Relaxed structures from a DFT study of a free-standing (110) film of 4 cation layers cut from tetragonal (P42/nmc) ZrO2; indexed on a 3.6 × 3.6 × 5.2 Å cell, with 2 H2O taken up on each face per 26 Å² cell

They can include metastable forms, forms that only their symmetry keeps from distorting, and reference structures, such as a clean host or a free molecule. Many lattices were held, and may come from another functional. Learned potentials proposed many of the starting structures, and made any amorphous part.

A film (8 H, 20 O and 8 Zr atoms), relaxed in r2SCAN+rVV10:
36
Lattice="5.0837 0 0 0 5.2038 0 0 0 25.7" pbc="T T F"
H 3.776 1.355 6.982
H 3.859 3.957 6.982
H 0.271 0.176 7.708
H 2.28 2.778 7.708
O 3.492 1.725 7.822
O 4.142 4.327 7.822
O 0.936 0.876 7.926
O 1.614 3.478 7.926
Zr 0.043 2.585 9.041
Zr 2.507 5.187 9.041
O 3.894 1.047 10.253
O 1.358 1.546 10.318
O 3.74 3.649 10.252
O 1.193 4.148 10.318
Zr 5.074 0.019 11.583
Zr 2.561 2.621 11.583
O 3.825 1.564 12.83
O 3.809 4.166 12.83
O 1.267 1.043 12.872
O 1.283 3.645 12.871
Zr 0.019 2.587 14.119
Zr 2.532 5.189 14.119
O 3.735 1.06 15.384
O 1.198 1.558 15.449
O 3.9 3.662 15.383
O 1.352 4.16 15.449
Zr 5.049 0.021 16.661
Zr 2.585 2.623 16.661
O 4.156 1.73 17.776
O 3.478 4.331 17.776
O 1.6 0.88 17.881
O 0.951 3.482 17.88
H 4.821 2.43 17.995
H 2.814 5.032 17.995
H 1.314 1.254 18.718
H 1.237 3.856 18.718
